Relaxed structures from a DFT study of these cases:
- Cu in place of one Si atom in the top plane of the Ru/Si-terminated CsCl-type RuSi(110) surface
- Cu in place of one Si atom 2.1 Å below the Ru/Si-terminated CsCl-type RuSi(110) surface
- Cu in place of one Si atom 4.2 Å below the Ru/Si-terminated CsCl-type RuSi(110) surface

They can include metastable forms, forms that only their symmetry keeps from distorting, and reference structures, such as a clean host or a free molecule. Many lattices were held, and may come from another functional. Learned potentials proposed many of the starting structures, and made any amorphous part.

A slab (1 Cu, 36 Ru and 35 Si atoms), relaxed in rev-vdW-DF2 with the first 24 atoms held:
72
Lattice="8.7915 0 0 -2.9305 8.2887 0 0 0 23.9" pbc="T T F"
Ru 4.396 0 5.5
Si 1.954 0.691 5.5
Ru -0.488 1.381 5.5
Si 5.861 2.072 5.5
Ru 3.419 2.763 5.5
Si 0.977 3.454 5.5
Ru -1.465 4.144 5.5
Si 4.884 4.835 5.5
Ru 2.442 5.526 5.5
Si 0 6.216 5.5
Ru -2.442 6.907 5.5
Si 3.907 7.598 5.5
Si 0 0 7.572
Ru 6.349 0.691 7.572
Si 3.907 1.381 7.572
Ru 1.465 2.072 7.572
Si -0.977 2.763 7.572
Ru 5.373 3.454 7.572
Si 2.93 4.144 7.572
Ru 0.488 4.835 7.572
Si -1.954 5.526 7.572
Ru 4.396 6.216 7.572
Si 1.954 6.907 7.572
Ru -0.489 7.598 7.572
Ru 4.395 0.001 9.622
Si 1.956 0.691 9.647
Ru -0.478 1.384 9.625
Si 5.865 2.074 9.647
Ru 3.415 2.761 9.621
Si 0.975 3.453 9.647
Ru -1.465 4.144 9.617
Si 4.886 4.836 9.647
Ru 2.446 5.529 9.621
Si -0.004 6.215 9.647
Ru 6.339 6.904 9.626
Si 3.905 7.598 9.647
Ru 6.359 0.691 11.679
Si 3.914 1.384 11.723
Ru 1.484 2.075 11.707
Si -0.973 2.754 11.745
Ru 5.373 3.456 11.674
Si 2.931 4.143 11.716
Ru 0.488 4.833 11.674
Si -1.956 5.532 11.745
Ru 4.376 6.214 11.707
Si 1.948 6.901 11.723
Ru -0.498 7.598 11.679
Si -2.93 8.288 11.711
Ru -0.487 1.388 13.711
Ru 3.465 2.78 13.726
Ru -1.464 4.142 13.699
Ru 2.398 5.501 13.726
Ru 6.349 6.896 13.711
Ru 1.467 8.286 13.679
Si 1.948 0.682 13.849
Si 5.869 2.076 13.831
Si 0.971 3.456 13.833
Si 4.891 4.829 13.833
Si -0.006 6.208 13.832
Si 3.915 7.603 13.849
Ru 1.551 2.115 15.749
Ru 4.311 6.169 15.749
Ru 6.268 0.671 15.752
Ru 5.455 3.487 15.78
Ru 0.409 4.799 15.781
Ru -0.405 7.614 15.751
Si 3.951 1.438 15.898
Si 7.869 2.588 15.935
Si 2.931 4.142 15.93
Si -2.007 5.698 15.936
Si 1.912 6.848 15.898
Cu -2.93 8.286 16.12

A slab (1 Cu, 36 Ru and 35 Si atoms), relaxed in rev-vdW-DF2 with the first 24 atoms held:
72
Lattice="8.7915 0 0 -2.9305 8.2887 0 0 0 23.9" pbc="T T F"
Ru 4.396 0 5.5
Si 1.954 0.691 5.5
Ru -0.488 1.381 5.5
Si 5.861 2.072 5.5
Ru 3.419 2.763 5.5
Si 0.977 3.454 5.5
Ru -1.465 4.144 5.5
Si 4.884 4.835 5.5
Ru 2.442 5.526 5.5
Si 0 6.216 5.5
Ru -2.442 6.907 5.5
Si 3.907 7.598 5.5
Si 0 0 7.572
Ru 6.349 0.691 7.572
Si 3.907 1.381 7.572
Ru 1.465 2.072 7.572
Si -0.977 2.763 7.572
Ru 5.373 3.454 7.572
Si 2.93 4.144 7.572
Ru 0.488 4.835 7.572
Si -1.954 5.526 7.572
Ru 4.396 6.216 7.572
Si 1.954 6.907 7.572
Ru -0.489 7.598 7.572
Ru 4.394 0 9.618
Si 1.954 0.69 9.645
Ru -0.486 1.381 9.618
Ru 3.425 2.762 9.623
Ru 7.325 4.144 9.616
Si 4.884 4.835 9.645
Ru 2.443 5.526 9.617
Ru 6.344 6.908 9.623
Si 5.857 2.068 9.651
Si 0.979 3.451 9.653
Si -0.002 6.218 9.653
Si 3.912 7.602 9.651
Ru 6.349 0.69 11.667
Ru 1.461 2.097 11.669
Si 7.808 2.769 11.72
Ru 5.38 3.453 11.681
Si 2.935 4.157 11.721
Ru 0.489 4.834 11.681
Si 6.835 5.512 11.721
Ru 4.39 6.216 11.681
Si 1.962 6.899 11.719
Ru -0.483 7.571 11.669
Si 0.03 0.014 11.765
Si 3.878 1.366 11.765
Ru 8.247 1.393 13.73
Ru 3.462 2.808 13.729
Ru -1.446 4.151 13.724
Ru 2.425 5.516 13.724
Ru 6.308 6.859 13.729
Ru 1.523 8.273 13.73
Cu 1.955 0.69 13.79
Si 5.881 2.078 13.841
Si 0.994 3.41 13.829
Si 4.885 4.834 13.839
Si -0.016 6.259 13.83
Si 3.889 7.591 13.841
Ru 6.349 0.69 15.799
Ru 1.462 2.113 15.796
Ru 5.396 3.459 15.784
Ru 0.489 4.835 15.761
Ru 4.375 6.21 15.784
Ru -0.484 7.557 15.797
Si 0.034 0.017 15.851
Si 3.875 1.363 15.851
Si 2.936 4.146 15.939
Si 6.833 5.524 15.94
Si -0.971 2.759 15.956
Si 1.949 6.909 15.955

A slab (1 Cu, 36 Ru and 35 Si atoms), relaxed in rev-vdW-DF2 with the first 24 atoms held:
72
Lattice="8.7915 0 0 -2.9305 8.2887 0 0 0 23.9" pbc="T T F"
Ru 4.396 0 5.5
Si 1.954 0.691 5.5
Ru -0.488 1.381 5.5
Si 5.861 2.072 5.5
Ru 3.419 2.763 5.5
Si 0.977 3.454 5.5
Ru -1.465 4.144 5.5
Si 4.884 4.835 5.5
Ru 2.442 5.526 5.5
Si 0 6.216 5.5
Ru -2.442 6.907 5.5
Si 3.907 7.598 5.5
Si 0 0 7.572
Ru 6.349 0.691 7.572
Si 3.907 1.381 7.572
Ru 1.465 2.072 7.572
Si -0.977 2.763 7.572
Ru 5.373 3.454 7.572
Si 2.93 4.144 7.572
Ru 0.488 4.835 7.572
Si -1.954 5.526 7.572
Ru 4.396 6.216 7.572
Si 1.954 6.907 7.572
Ru -0.489 7.598 7.572
Ru 4.395 0.001 9.628
Si 1.951 0.686 9.647
Ru -0.489 1.386 9.612
Si 5.862 2.071 9.645
Ru 3.424 2.734 9.586
Ru -1.465 4.145 9.607
Ru 2.436 5.556 9.586
Si -0.002 6.219 9.645
Ru 6.349 6.904 9.612
Si 3.909 7.604 9.647
Si 1.013 3.469 9.691
Si 4.848 4.821 9.691
Si -0.001 0.001 11.724
Ru 6.343 0.69 11.681
Si 3.886 1.43 11.717
Ru 1.418 2.029 11.707
Si 7.794 2.759 11.726
Ru 5.425 3.445 11.7
Cu 2.93 4.145 11.692
Ru 0.435 4.848 11.7
Si -1.935 5.531 11.726
Ru 4.44 6.263 11.707
Si 1.973 6.86 11.717
Ru -0.484 7.603 11.681
Ru 4.395 0 13.691
Ru 8.271 1.373 13.739
Ru -1.465 4.144 13.748
Ru -2.412 6.915 13.738
Si 1.949 0.683 13.826
Si 5.859 2.071 13.831
Ru 3.424 2.726 13.77
Si 1.009 3.47 13.789
Si 4.85 4.82 13.789
Ru 2.435 5.563 13.771
Si 0 6.22 13.831
Si 3.91 7.608 13.826
Ru 6.314 0.68 15.77
Ru 1.42 2.068 15.755
Ru 5.374 3.47 15.766
Ru 0.484 4.822 15.766
Ru 4.439 6.224 15.755
Ru -0.455 7.612 15.77
Si -0.001 0.002 15.923
Si 3.885 1.424 15.877
Si 7.797 2.764 15.917
Si 2.93 4.145 15.927
Si -1.938 5.527 15.917
Si 1.973 6.867 15.877
